Relaxed point defects in SrAl2O4 (P63)

Each is one defect in a periodic cell, named by the atoms that it adds and removes. Nearby atoms may have rearranged, and its site needn't be the most stable one. Unless it was free, the lattice is the bulk crystal's, which may come from another functional.

C in place of one Al atom (Al35CO72Sr18, charge -1), loosely relaxed in r2SCAN:
126
Lattice="8.9048 0 -8.4006 -4.4524 7.7118 -8.4006 4.4524 7.7118 8.4006" pbc="T T T"
Sr 4.389 7.938 -12.195
O 0.007 8.288 -10.865
Al 7.352 7.549 -10.781
Al 2.934 5.363 -10.741
O 7.233 11.165 -10.659
O 6.096 3.427 -10.643
O 4.551 5.946 -10.375
O 4.313 10.837 -10.359
O 2.839 8.999 -10.269
O 6.019 8.528 -10.193
O 7.44 5.943 -10.104
Al 5.967 5.025 -9.91
Al 5.921 10.249 -9.937
C 2.963 10.425 -9.855
O 1.814 6.28 -9.762
Al 1.387 7.996 -9.836
Sr 8.834 10.243 -8.501
Sr 8.872 4.916 -8.263
Sr 4.342 7.734 -8.257
O 5.78 4.652 -8.214
Sr -0.025 5.271 -8.194
O 0.998 8.319 -8.176
O 6.235 10.498 -8.248
Sr 4.477 12.687 -8.221
O 8.514 2.315 -7.45
O 8.898 7.03 -6.708
O -2.873 6.87 -6.637
O 7.4 14.456 -6.607
O 1.54 4.174 -6.489
Al 5.813 5.067 -6.521
O 5.96 6.825 -6.461
Al 1.371 7.876 -6.526
Al 6.008 10.278 -6.532
O 2.795 6.833 -6.449
O 4.432 9.501 -6.386
O 2.849 12.026 -6.359
Al 7.652 2.568 -5.969
O -0.018 6.942 -5.996
Al 7.461 7.539 -5.854
O 7.307 9.3 -5.901
O -1.636 9.392 -5.865
O 6.037 11.93 -5.94
O 7.183 4.257 -5.796
O 4.342 4.485 -5.793
Al 2.748 5.203 -5.752
Al -1.617 7.65 -5.711
O 1.613 9.413 -5.71
Al 3.068 10.399 -5.724
O 6.297 1.514 -5.599
O 8.937 12.22 -5.645
Al 7.387 13.026 -5.614
O 9.142 2.348 -5.022
O 7.509 7.022 -4.185
Sr 4.491 7.679 -4.232
Sr 4.504 12.951 -4.226
Sr -0.17 5.136 -4.125
O 2.294 5.427 -4.076
Sr 8.908 10.24 -4.106
Sr -0.067 10.316 -4.063
O 3.603 10.67 -4.084
Sr 4.61 2.602 -4.033
O -1.946 7.218 -4.045
O 7.043 13.597 -3.979
Sr 8.726 4.758 -3.916
Al 2.877 15.231 -2.564
Al -1.288 2.542 -2.514
Al 2.929 5.164 -2.455
Al 11.711 5.209 -2.543
O 4.619 5.714 -2.536
Al 7.428 7.563 -2.525
Al 3.116 10.305 -2.455
O 1.522 0.896 -2.398
O 2.931 8.546 -2.43
O 6.037 8.655 -2.427
O -0.008 13.542 -2.414
O 6.49 3.436 -2.33
O -0.007 8.367 -2.196
O 8.895 8.477 -2.188
O 11.827 8.53 -2.248
O 7.28 11.321 -2.185
O 3.008 3.449 -2.055
O 1.567 11.097 -2.145
O 0.123 3.311 -1.801
Al 1.642 2.44 -1.572
Al 5.936 5.002 -1.605
O 10.515 6.037 -1.555
O 7.336 6.077 -1.582
Al 1.568 7.811 -1.599
Al 6.035 10.209 -1.588
Al 1.332 12.755 -1.592
O 2.776 13.767 -1.578
Al 10.389 7.793 -1.545
O 4.437 10.928 -1.466
O 1.837 6.087 -1.428
Sr 8.93 10.276 -0.191
Sr 0.031 0.049 -0.102
O 5.302 4.896 0.016
Sr 4.426 7.722 -0.007
O 1.734 8.515 -0.003
O 6.539 9.772 0.033
O 1.934 1.921 0.076
O 10.359 8.356 0.11
O 0.771 12.544 0.06
Sr 4.173 2.717 0.493
Al 1.533 7.87 1.617
O 1.757 4.172 1.68
Al 5.809 5.173 1.679
O 6.039 6.908 1.748
Al 6.047 10.141 1.678
Al 1.296 12.85 1.707
Al 1.314 2.443 1.767
Al 10.475 7.821 1.764
O 4.413 9.493 1.805
O 2.927 6.846 1.924
O 2.809 11.982 2.005
O 8.98 6.964 2.137
Al 3.051 10.32 2.539
O 4.458 4.53 2.617
Al 2.813 5.218 2.571
Al 7.404 7.59 2.61
O 1.578 9.351 2.567
O 7.269 9.342 2.678
Sr 4.475 7.711 4.141
O 2.261 5.425 4.215
O 7.128 6.916 4.206
O 3.563 10.43 4.2

C in place of one Al atom (Al35CO72Sr18, atomic moments summing to 0.6 μB), loosely relaxed in r2SCAN:
126
Lattice="8.9048 0 -8.4006 -4.4524 7.7118 -8.4006 4.4524 7.7118 8.4006" pbc="T T T"
Sr 4.489 7.796 -12.346
O -0.003 8.261 -10.876
Al 7.367 7.558 -10.768
Al 2.934 5.35 -10.736
O 7.162 11.185 -10.731
O 6.093 3.423 -10.623
O 4.555 5.938 -10.399
O 2.84 8.974 -10.409
O 4.243 10.834 -10.327
O 5.995 8.531 -10.231
O 7.431 5.959 -10.075
C 2.962 10.322 -10.145
Al 5.904 10.247 -9.962
Al 5.969 5.022 -9.903
Al 1.381 7.969 -9.867
O 1.824 6.271 -9.739
Sr 8.833 10.243 -8.47
Sr 8.885 4.925 -8.256
Sr 4.388 7.602 -8.253
O 6.209 10.558 -8.287
O 5.75 4.685 -8.2
Sr -0.033 5.192 -8.193
O 1.154 8.448 -8.22
Sr 4.608 12.894 -8.118
O 8.502 2.3 -7.392
O 8.907 7.023 -6.709
Al 1.401 7.891 -6.573
Al 5.985 10.284 -6.576
O 7.382 14.46 -6.567
Al 5.815 5.064 -6.496
O 2.802 6.819 -6.462
O -2.938 6.885 -6.543
O 1.523 4.17 -6.447
O 5.958 6.822 -6.431
O 4.418 9.484 -6.441
O 2.88 11.992 -6.425
O -0.02 6.955 -6.129
O 7.308 9.315 -5.974
O 6.008 11.931 -5.954
Al 7.646 2.582 -5.912
Al 7.468 7.556 -5.87
O 7.191 4.277 -5.763
O 4.335 4.471 -5.79
O -1.65 9.391 -5.849
Al 2.747 5.203 -5.741
Al -1.593 7.65 -5.727
O 1.616 9.399 -5.697
Al 3.073 10.383 -5.737
O 6.271 1.546 -5.569
O 8.918 12.222 -5.615
Al 7.36 13.01 -5.598
O 9.13 2.353 -4.958
Sr -0.158 5.128 -4.151
O 7.552 7.073 -4.193
Sr 4.474 7.685 -4.225
Sr 4.49 12.939 -4.187
Sr 4.509 2.587 -4.058
O 2.3 5.438 -4.065
Sr 8.9 10.22 -4.099
Sr -0.06 10.315 -4.057
O 3.602 10.657 -4.096
Sr 8.804 4.842 -3.967
O -1.846 7.204 -4.047
O 7.015 13.583 -3.967
Al 11.721 5.231 -2.556
Al 2.857 15.216 -2.561
Al -1.289 2.551 -2.498
O 4.619 5.708 -2.541
Al 7.438 7.565 -2.524
Al 3.111 10.302 -2.461
O 1.522 0.901 -2.393
Al 2.922 5.169 -2.44
O 2.927 8.547 -2.425
O 6.036 8.638 -2.405
O -0.002 13.544 -2.387
O 6.448 3.396 -2.329
O -0.013 8.398 -2.152
O 8.893 8.489 -2.163
O 11.833 8.541 -2.216
O 7.285 11.31 -2.18
O 1.569 11.103 -2.133
O 2.999 3.453 -2.033
O 0.118 3.317 -1.78
Al 1.631 2.44 -1.557
Al 5.941 5.019 -1.626
O 7.366 6.044 -1.625
O 10.511 6.051 -1.579
Al 1.565 7.823 -1.581
Al 6.04 10.201 -1.584
Al 1.334 12.756 -1.566
O 2.781 13.765 -1.557
Al 10.39 7.807 -1.536
O 4.441 10.923 -1.483
O 1.838 6.098 -1.412
Sr 8.932 10.277 -0.177
Sr 0.021 0.053 -0.084
O 5.355 4.811 -0.012
Sr 4.416 7.762 -0.008
O 1.744 8.538 0.009
O 6.532 9.794 0.049
O 1.907 1.915 0.095
O 10.326 8.312 0.138
O 0.771 12.557 0.088
Sr 4.128 2.72 0.512
Al 5.834 5.147 1.645
Al 1.541 7.87 1.618
O 1.746 4.171 1.724
O 6.074 6.88 1.693
Al 6.035 10.141 1.697
Al 1.278 12.855 1.742
Al 1.299 2.442 1.799
Al 10.473 7.847 1.811
O 4.399 9.502 1.807
O 2.945 6.848 1.884
O 2.793 11.989 2.032
O 8.984 6.974 2.193
O 4.476 4.522 2.587
Al 2.841 5.232 2.555
Al 7.383 7.573 2.625
O 1.577 9.339 2.587
Al 3.039 10.32 2.557
O 7.241 9.323 2.698
O 2.315 5.513 4.199
O 7.089 6.889 4.212
Sr 4.444 7.713 4.165
O 3.561 10.429 4.214

C in place of one Al atom (Al35CO72Sr18, charge +1), relaxed in HSE06:
126
Lattice="8.9048 0 -8.4006 -4.4524 7.7118 -8.4006 4.4524 7.7118 8.4006" pbc="T T T"
Sr 4.449 7.725 -16.74
Sr 4.488 7.617 -12.633
C 3.083 10.328 -10.997
Al 7.577 2.61 -10.897
Al 7.376 7.549 -10.918
O 2.812 8.952 -10.866
Al 2.874 5.335 -10.841
Al -1.542 7.555 -10.841
O 5.961 8.587 -10.784
O 7.074 11.259 -10.772
O 4.504 5.967 -10.67
O 6.064 3.48 -10.644
O -0.081 8.488 -10.465
Al 5.82 10.19 -10.147
O 4.095 10.74 -10.118
Al 5.855 5.097 -9.97
O 7.287 6.103 -9.939
O 1.777 6.313 -9.884
Al 1.533 8.05 -9.946
Sr 8.728 10.27 -8.62
O 6.2 10.078 -8.45
O 5.387 4.815 -8.303
Sr 8.919 5.134 -8.263
Sr 0.035 5.187 -8.275
Sr 4.455 7.677 -8.302
O 1.711 8.568 -8.285
Sr -0.137 10.24 -8.27
Sr 4.454 12.808 -8.252
Al 1.589 7.885 -6.666
Al 6.009 10.196 -6.715
Al 5.809 5.071 -6.628
O -2.869 6.835 -6.564
O 2.931 6.771 -6.496
O 6.049 6.814 -6.54
O 0.065 7.022 -6.467
O 7.379 14.501 -6.525
O 1.586 4.178 -6.366
O 8.967 6.937 -6.395
O 4.461 9.437 -6.404
O 2.885 11.934 -6.303
O 6.038 11.906 -6.312
O 8.871 1.737 -6.228
O 7.297 4.209 -6.206
O 7.382 9.361 -6.018
Al 7.438 7.617 -5.85
Al -1.472 7.583 -5.821
O -1.575 9.335 -5.789
O 4.464 4.459 -5.692
Al 2.88 5.195 -5.731
Al 3.115 10.3 -5.686
Al 7.331 12.948 -5.73
O 6.081 1.553 -5.594
Al 7.482 2.578 -5.587
O 1.679 9.301 -5.636
O 8.932 12.251 -5.623
Sr 0.008 5.119 -4.397
Sr 8.892 5.223 -4.353
Sr 4.466 12.842 -4.374
O -1.564 6.996 -4.174
O 7.364 7.171 -4.163
O 2.41 5.521 -4.069
Sr 4.464 7.686 -4.126
Sr -0.001 10.301 -4.067
Sr 8.906 10.258 -4.089
O 6.863 13.382 -4.093
Sr 4.374 2.533 -4.018
O 3.661 10.554 -4.046
O 8.021 2.844 -3.884
Al 11.714 5.296 -2.541
Al 7.391 7.587 -2.468
O 6.361 3.354 -2.386
Al 2.902 5.229 -2.409
O 4.588 5.757 -2.357
Al 3.122 10.304 -2.407
O 0.003 13.576 -2.351
O 1.523 0.92 -2.339
O 2.926 8.558 -2.263
O 5.985 8.63 -2.289
O 11.791 8.588 -2.323
O -0.039 8.436 -2.208
O 1.587 11.144 -2.15
O 7.275 11.304 -2.159
O 8.868 8.479 -2.115
O 2.888 3.505 -2.034
Al 5.978 4.968 -1.641
O 7.358 6.041 -1.635
Al 1.549 2.473 -1.536
O -0.021 3.248 -1.521
O 10.526 6.105 -1.531
Al 1.497 7.853 -1.537
Al 10.414 7.856 -1.536
Al 6.03 10.219 -1.54
Al 1.333 12.781 -1.54
O 2.754 13.808 -1.474
O 1.741 6.117 -1.434
O 4.437 10.938 -1.433
Sr 8.915 10.29 -0.196
O 5.514 4.651 0.006
Sr 4.483 7.749 0.011
O 1.867 2.052 0.136
O 1.474 8.516 0.085
O 10.551 8.464 0.11
O 6.537 9.824 0.089
O 0.726 12.545 0.094
Al 5.831 5.046 1.685
O 2.911 6.764 1.724
Al 1.536 7.865 1.701
Al 6.046 10.15 1.733
Al 1.316 12.807 1.722
Al 1.536 2.425 1.812
O 6.039 6.783 1.831
Al 10.443 7.86 1.75
O 4.425 9.483 1.846
O 8.934 6.972 1.967
O 2.828 11.944 2.001
O 1.556 4.163 2.06
O 4.423 4.421 2.539
Al 2.864 5.237 2.569
Al 7.4 7.558 2.627
Al 3.093 10.311 2.617
O 7.215 9.297 2.718
O 1.7 9.259 2.754
O 2.424 5.719 4.202
Sr 4.418 7.746 4.245
O 7.384 7.006 4.296
O 3.677 10.537 4.259

C in place of one Al atom (Al35CO72Sr18, atomic moments summing to 0.6 μB), relaxed in HSE06:
126
Lattice="8.9048 0 -8.4006 -4.4524 7.7118 -8.4006 4.4524 7.7118 8.4006" pbc="T T T"
Sr 4.489 7.808 -12.329
O -0.003 8.264 -10.86
Al 7.367 7.552 -10.768
Al 2.933 5.356 -10.734
O 7.159 11.187 -10.735
O 6.088 3.421 -10.621
O 4.556 5.942 -10.396
O 2.84 8.979 -10.412
O 4.234 10.839 -10.323
O 5.995 8.539 -10.247
C 2.966 10.325 -10.151
O 7.421 5.959 -10.063
Al 5.901 10.251 -9.963
Al 5.963 5.018 -9.895
Al 1.383 7.978 -9.857
O 1.829 6.282 -9.733
Sr 8.829 10.241 -8.505
Sr 8.903 4.931 -8.267
O 6.213 10.563 -8.291
O 5.729 4.67 -8.196
Sr -0.024 5.184 -8.2
Sr 4.395 7.597 -8.234
O 1.155 8.469 -8.214
Sr 4.603 12.898 -8.121
O 8.513 2.278 -7.383
O 8.904 7.014 -6.711
Al 1.406 7.895 -6.575
Al 5.994 10.287 -6.578
O 7.379 14.466 -6.571
O 1.523 4.175 -6.455
Al 5.807 5.053 -6.491
O 2.8 6.816 -6.461
O -2.935 6.878 -6.546
O 5.959 6.813 -6.424
O 4.426 9.488 -6.436
O 2.88 11.984 -6.438
O -0.02 6.962 -6.139
O 7.311 9.309 -5.973
O 6.017 11.939 -5.967
Al 7.641 2.57 -5.917
Al 7.471 7.548 -5.867
O -1.645 9.39 -5.856
O 7.187 4.264 -5.767
O 4.329 4.465 -5.772
Al 2.746 5.202 -5.737
Al -1.595 7.648 -5.735
O 1.625 9.395 -5.685
Al 3.079 10.382 -5.734
O 6.269 1.538 -5.567
O 8.919 12.228 -5.614
Al 7.365 13.02 -5.6
O 9.119 2.344 -4.953
Sr -0.161 5.133 -4.184
O 7.577 7.062 -4.195
Sr 4.476 7.683 -4.208
Sr 4.496 12.94 -4.221
Sr 4.514 2.575 -4.054
O 2.284 5.433 -4.064
O -1.839 7.199 -4.051
Sr 8.907 10.224 -4.112
Sr -0.052 10.311 -4.059
O 3.598 10.678 -4.093
Sr 8.798 4.831 -3.976
O 7.01 13.584 -3.966
Al 11.722 5.231 -2.552
Al 2.864 15.214 -2.552
Al -1.291 2.559 -2.501
O 4.618 5.708 -2.547
Al 7.447 7.561 -2.53
Al 3.111 10.309 -2.46
O 1.532 0.904 -2.395
Al 2.921 5.171 -2.445
O 2.919 8.556 -2.428
O 6.049 8.639 -2.414
O -0.002 13.546 -2.393
O 6.458 3.405 -2.329
O -0.015 8.393 -2.151
O 8.9 8.488 -2.17
O 11.837 8.545 -2.222
O 7.282 11.317 -2.171
O 1.569 11.106 -2.126
O 3.002 3.458 -2.024
O 0.115 3.31 -1.774
Al 1.631 2.441 -1.558
Al 5.939 5.025 -1.628
O 7.361 6.049 -1.621
O 10.52 6.055 -1.576
Al 1.564 7.821 -1.583
Al 6.043 10.198 -1.582
Al 1.328 12.759 -1.563
Al 10.397 7.81 -1.54
O 4.442 10.91 -1.474
O 2.769 13.77 -1.543
O 1.843 6.1 -1.415
Sr 8.931 10.274 -0.207
Sr 0.029 0.062 -0.068
O 5.349 4.81 -0.014
Sr 4.411 7.77 0.023
O 1.733 8.534 0.009
O 1.911 1.916 0.094
O 10.326 8.319 0.132
O 6.537 9.789 0.051
O 0.752 12.553 0.085
Sr 4.121 2.719 0.51
Al 5.833 5.137 1.642
Al 1.53 7.867 1.619
O 1.747 4.166 1.733
O 6.073 6.869 1.7
Al 6.043 10.146 1.699
Al 1.272 12.852 1.734
Al 1.302 2.436 1.805
Al 10.47 7.849 1.805
O 4.407 9.509 1.813
O 2.935 6.847 1.888
O 2.788 11.984 2.013
O 8.979 6.981 2.185
O 4.472 4.515 2.582
Al 2.841 5.231 2.556
Al 7.377 7.573 2.627
O 1.583 9.336 2.587
Al 3.04 10.321 2.554
O 7.23 9.32 2.711
O 2.31 5.498 4.202
O 7.098 6.889 4.219
Sr 4.447 7.716 4.19
O 3.552 10.453 4.212

C in place of one Al atom (Al35CO72Sr18, charge -1), loosely relaxed in HSE06:
126
Lattice="8.9048 0 -8.4006 -4.4524 7.7118 -8.4006 4.4524 7.7118 8.4006" pbc="T T T"
Sr 4.391 7.943 -12.177
Al 7.356 7.548 -10.781
O 0.009 8.3 -10.85
Al 2.93 5.367 -10.733
O 7.232 11.163 -10.664
O 6.09 3.428 -10.643
O 4.546 5.946 -10.355
O 4.314 10.838 -10.374
O 2.852 9.009 -10.274
O 6.021 8.531 -10.198
O 7.431 5.947 -10.092
Al 5.962 5.022 -9.899
Al 5.923 10.25 -9.938
C 2.981 10.432 -9.864
O 1.811 6.293 -9.759
Al 1.397 8.012 -9.83
Sr 8.89 4.917 -8.274
O 5.774 4.631 -8.207
Sr -0.023 5.262 -8.205
Sr 4.344 7.741 -8.238
O 1.026 8.357 -8.17
O 6.234 10.498 -8.249
Sr 4.474 12.689 -8.232
O 8.518 2.297 -7.437
O 8.894 7.026 -6.715
O -2.87 6.863 -6.639
O 7.396 14.46 -6.605
O 1.542 4.181 -6.5
Al 5.809 5.056 -6.516
O 5.957 6.815 -6.458
Al 1.377 7.884 -6.526
Al 6.014 10.279 -6.531
O 2.797 6.835 -6.445
O 4.438 9.503 -6.373
O 2.85 12.02 -6.369
Al 7.647 2.557 -5.967
O -0.015 6.949 -6.01
Al 7.461 7.528 -5.852
O 7.307 9.291 -5.9
O -1.635 9.389 -5.872
O 6.045 11.931 -5.944
O 7.177 4.244 -5.793
O 4.336 4.484 -5.781
Al 2.746 5.205 -5.747
Al -1.616 7.647 -5.719
O 1.621 9.411 -5.691
Al 3.072 10.4 -5.716
O 6.292 1.508 -5.597
O 8.941 12.226 -5.641
Al 7.392 13.031 -5.614
O 9.134 2.336 -5.016
Sr 4.508 12.957 -4.258
Sr -0.17 5.138 -4.151
O 7.521 7.016 -4.184
Sr 4.495 7.676 -4.212
O 2.282 5.42 -4.072
Sr 8.917 10.241 -4.119
Sr -0.069 10.319 -4.066
O 3.599 10.693 -4.078
Sr 4.612 2.597 -4.034
O -1.929 7.216 -4.047
O 7.043 13.592 -3.976
Sr 8.713 4.753 -3.927
Al 2.886 15.233 -2.555
Al -1.294 2.549 -2.516
Al 2.927 5.163 -2.455
Al 11.708 5.205 -2.549
O 4.616 5.712 -2.541
Al 7.435 7.559 -2.528
Al 3.114 10.313 -2.452
O 1.531 0.9 -2.404
O 2.928 8.556 -2.433
O 6.047 8.654 -2.431
O -0.012 13.539 -2.43
O 6.501 3.444 -2.324
O 11.825 8.534 -2.258
O -0.004 8.364 -2.196
O 8.901 8.476 -2.196
O 7.275 11.325 -2.176
O 1.566 11.103 -2.138
O 3.008 3.451 -2.047
O 0.119 3.303 -1.796
Al 1.641 2.438 -1.571
Al 5.932 5.002 -1.604
O 10.517 6.037 -1.561
O 7.331 6.078 -1.58
Al 1.572 7.812 -1.6
Al 6.037 10.203 -1.584
Al 1.322 12.762 -1.591
O 2.762 13.776 -1.565
Al 10.393 7.791 -1.55
O 4.438 10.913 -1.456
O 1.841 6.091 -1.429
Sr 8.934 10.266 -0.223
Sr 0.034 0.056 -0.086
Sr -0.071 10.248 -0.139
O 5.299 4.892 0.018
Sr 4.423 7.723 0.026
O 1.726 8.514 -0.002
O 6.545 9.77 0.038
O 1.933 1.914 0.075
O 10.357 8.356 0.105
O 0.745 12.543 0.055
Sr 4.154 2.719 0.481
Al 1.523 7.87 1.617
O 1.76 4.166 1.674
Al 5.807 5.165 1.678
Al 6.052 10.146 1.681
Al 1.289 12.847 1.696
Al 1.315 2.438 1.77
O 6.039 6.898 1.76
Al 10.472 7.822 1.759
O 4.418 9.5 1.808
O 2.918 6.846 1.927
O 2.802 11.976 1.977
O 8.975 6.968 2.129
Al 3.049 10.322 2.535
O 4.454 4.527 2.612
Al 2.809 5.215 2.571
Al 7.402 7.591 2.616
O 1.582 9.349 2.565
O 7.255 9.338 2.69
O 2.246 5.402 4.213
O 7.146 6.915 4.214
Sr 4.486 7.714 4.161
O 3.547 10.457 4.197

In in place of one Sr atom (Al36InO72Sr17, atomic moments summing to 0.8 μB), loosely relaxed in r2SCAN:
126
Lattice="8.9048 0 -8.4006 -4.4524 7.7118 -8.4006 4.4524 7.7118 8.4006" pbc="T T T"
Sr 4.44 7.716 -16.77
Sr 4.459 7.691 -12.614
Al 7.574 2.605 -10.876
Al 2.866 5.261 -10.868
Al -1.536 7.561 -10.867
Al 7.375 7.562 -10.876
O 2.854 8.624 -10.852
Al 7.263 12.952 -10.85
O 4.49 5.926 -10.775
O 5.985 8.631 -10.766
Al 3.134 10.368 -10.85
O 6.067 3.457 -10.534
O -0.053 8.447 -10.511
O 7.318 11.226 -10.494
Al 5.805 5.105 -9.969
Al 1.53 7.872 -9.989
O 1.675 6.126 -9.918
O 7.241 6.104 -9.913
Al 6.036 10.162 -9.924
O 4.436 10.854 -9.79
Sr 4.463 7.719 -8.369
O 5.215 4.941 -8.324
Sr 0 5.141 -8.308
Sr 8.905 5.139 -8.302
O 1.699 8.459 -8.341
O 6.518 9.707 -8.29
Sr 4.454 12.852 -8.275
Al 5.766 5.119 -6.673
Al 1.566 7.863 -6.698
Al 6.043 10.114 -6.652
O 2.935 6.777 -6.513
O 6.002 6.844 -6.451
O -2.886 6.864 -6.513
O 4.41 9.483 -6.489
O 7.391 14.499 -6.489
O 8.881 1.774 -6.45
O 1.592 4.171 -6.448
O 7.286 4.246 -6.448
O 0.044 7.002 -6.449
O 8.941 6.99 -6.45
O 6.053 11.866 -6.417
O 2.798 11.958 -6.417
Al 2.879 5.185 -5.788
Al -1.477 7.609 -5.788
Al 3.055 10.334 -5.777
Al 7.331 12.9 -5.777
Al 7.542 2.65 -5.744
O 4.464 4.441 -5.718
Al 7.43 7.565 -5.746
O 1.631 9.315 -5.713
O -1.626 9.354 -5.718
O 8.926 12.177 -5.713
O 6.138 1.607 -5.639
O 7.229 9.302 -5.638
In 8.906 5.141 -4.476
Sr 0.001 5.142 -4.42
Sr 4.452 12.849 -4.4
Sr 4.435 7.716 -4.214
O 8.084 3.018 -4.105
O 2.391 5.522 -4.138
O 11.153 5.49 -4.105
O 7.479 6.913 -4.105
O -1.525 7.018 -4.138
O 3.578 10.596 -4.127
O 6.842 13.224 -4.127
Sr 4.459 2.567 -4.014
Sr 0 10.289 -4.013
Sr 8.899 10.278 -4.014
Al 2.863 5.255 -2.475
Al 7.414 7.525 -2.45
O 6.044 8.64 -2.452
Al 3.124 10.31 -2.466
O 0.009 13.581 -2.453
O 1.528 0.922 -2.375
O 4.484 5.925 -2.366
O 2.89 8.571 -2.374
O 11.796 8.578 -2.366
O 2.878 3.523 -2.133
O 6.065 3.473 -2.093
O -0.036 8.439 -2.132
O 8.881 8.435 -2.093
O 1.616 11.151 -2.109
O 7.343 11.245 -2.111
Al 1.582 2.471 -1.567
Al 1.523 7.842 -1.567
Al 6.052 10.162 -1.589
Al 1.322 12.811 -1.59
O 0 3.216 -1.512
Al 5.785 5.116 -1.525
O 1.668 6.099 -1.511
Al 10.444 7.857 -1.525
O 4.469 10.911 -1.517
O 2.763 13.808 -1.518
O 10.644 6.125 -1.39
O 7.184 6.155 -1.389
Sr 4.449 2.555 -0.131
Sr 0.013 10.285 -0.129
Sr 8.897 10.294 -0.13
Sr 4.454 7.698 0.031
O 2.02 2.043 0.078
O 5.151 4.923 0.11
O 1.672 8.437 0.078
O 10.595 8.501 0.11
O 6.478 9.722 0.06
O 0.73 12.663 0.059
Al 1.588 2.431 1.728
Al 5.739 5.132 1.748
Al 1.553 7.87 1.729
Al 10.481 7.886 1.748
Al 6.03 10.134 1.704
Al 1.311 12.847 1.703
O 6.01 6.861 1.912
O 4.404 9.492 1.888
O 1.585 4.184 1.951
O 2.928 6.804 1.951
O 8.959 7.018 1.983
O 2.817 11.959 1.953
Al 7.424 7.608 2.623
Al 3.053 10.338 2.613
Al 2.838 5.206 2.655
O 1.617 9.337 2.683
O 7.254 9.351 2.688
O 4.443 4.512 2.762
Sr 4.467 7.724 4.187
O 7.39 7.024 4.274
O 3.591 10.593 4.263

In in place of one Sr atom (Al36InO72Sr17, charge +1), loosely relaxed in r2SCAN:
126
Lattice="8.9048 0 -8.4006 -4.4524 7.7118 -8.4006 4.4524 7.7118 8.4006" pbc="T T T"
Sr 4.486 7.599 -12.62
O 2.833 8.69 -10.967
Al 7.568 2.607 -10.903
Al 7.379 7.565 -10.904
Al 3.149 10.427 -10.857
Al 7.206 12.935 -10.858
Al 2.865 5.251 -10.848
Al -1.528 7.565 -10.85
O 5.979 8.616 -10.759
O 4.482 5.928 -10.707
O 6.064 3.46 -10.559
O -0.054 8.459 -10.484
O 7.302 11.215 -10.49
Al 5.827 5.099 -9.963
O 1.664 6.155 -9.955
Al 1.561 7.904 -10.033
O 7.259 6.104 -9.945
Al 6.04 10.14 -9.902
O 4.446 10.849 -9.769
Sr 8.877 0.027 -8.353
Sr 0.001 5.141 -8.351
Sr 8.904 5.14 -8.37
Sr 4.493 7.722 -8.351
O 1.778 8.478 -8.38
O 5.332 4.906 -8.294
O 6.535 9.679 -8.268
Sr 4.454 12.851 -8.232
Al 1.59 7.857 -6.744
Al 5.788 5.115 -6.629
Al 6.065 10.09 -6.625
O 1.604 4.155 -6.502
O 2.95 6.756 -6.547
O -2.873 6.887 -6.547
O 0.051 7.02 -6.502
O 4.425 9.476 -6.466
O 7.39 14.515 -6.466
O 8.892 1.782 -6.35
O 6.065 11.844 -6.402
O 2.774 11.959 -6.402
O 7.363 4.319 -6.348
O 6.003 6.831 -6.349
O 8.965 6.886 -6.348
Al 2.885 5.163 -5.818
Al -1.461 7.627 -5.818
Al 3.055 10.332 -5.782
Al 7.333 12.901 -5.783
Al 7.564 2.68 -5.674
O 4.469 4.407 -5.731
Al 7.445 7.533 -5.674
O 1.645 9.293 -5.736
O -1.598 9.377 -5.733
O 8.938 12.2 -5.737
O 6.167 1.646 -5.604
O 7.248 9.259 -5.602
In 8.903 5.141 -4.795
Sr 0.001 5.14 -4.463
Sr 4.453 12.852 -4.355
O 2.399 5.521 -4.169
O -1.528 7.026 -4.169
Sr 4.341 7.739 -4.218
O 8.138 3.273 -4.077
O 10.906 5.407 -4.078
O 7.673 6.74 -4.077
O 3.545 10.58 -4.12
O 6.875 13.2 -4.119
Sr 4.425 2.543 -4.009
Sr 0.035 10.27 -4.009
Sr 8.897 10.317 -4.009
O 6.111 8.623 -2.566
O -0.038 13.53 -2.569
Al 2.865 5.25 -2.503
Al 7.458 7.482 -2.456
O 4.476 5.937 -2.359
O 11.812 8.58 -2.358
Al 3.117 10.316 -2.449
O 1.53 0.915 -2.307
O 2.896 8.577 -2.307
O 2.877 3.521 -2.159
O -0.034 8.44 -2.16
O 6.064 3.491 -2.09
O 8.898 8.427 -2.089
O 1.605 11.145 -2.084
O 7.353 11.238 -2.084
Al 1.577 2.496 -1.564
Al 1.504 7.827 -1.564
Al 6.064 10.118 -1.632
O 4.499 10.906 -1.555
Al 1.279 12.822 -1.634
O 2.744 13.784 -1.557
O -0.009 3.234 -1.545
Al 5.766 5.122 -1.503
O 1.66 6.084 -1.543
Al 10.46 7.871 -1.503
O 7.177 6.148 -1.367
O 10.642 6.135 -1.37
Sr 4.457 2.538 -0.123
Sr 0.023 10.299 -0.121
Sr 8.878 10.294 -0.123
Sr 4.442 7.672 0.047
O 6.453 9.643 0.02
O 0.675 12.723 0.019
O 1.991 2.164 0.105
O 5.12 4.923 0.132
O 1.582 8.352 0.105
O 10.611 8.528 0.132
Al 6.011 10.116 1.657
Al 1.306 12.871 1.656
Al 1.581 2.453 1.77
Al 5.708 5.125 1.776
Al 1.536 7.854 1.77
Al 10.491 7.917 1.775
O 5.995 6.852 1.936
O 4.377 9.49 1.854
O 2.799 11.956 1.899
O 8.971 7.04 1.998
O 1.482 4.214 2.052
O 2.913 6.808 2.051
Al 7.423 7.609 2.619
Al 3.031 10.343 2.583
Al 2.802 5.208 2.726
O 1.584 9.349 2.669
O 7.228 9.349 2.664
O 4.395 4.516 2.796
Sr 4.534 7.797 4.183
O 3.583 10.587 4.232
O 7.393 7.061 4.281
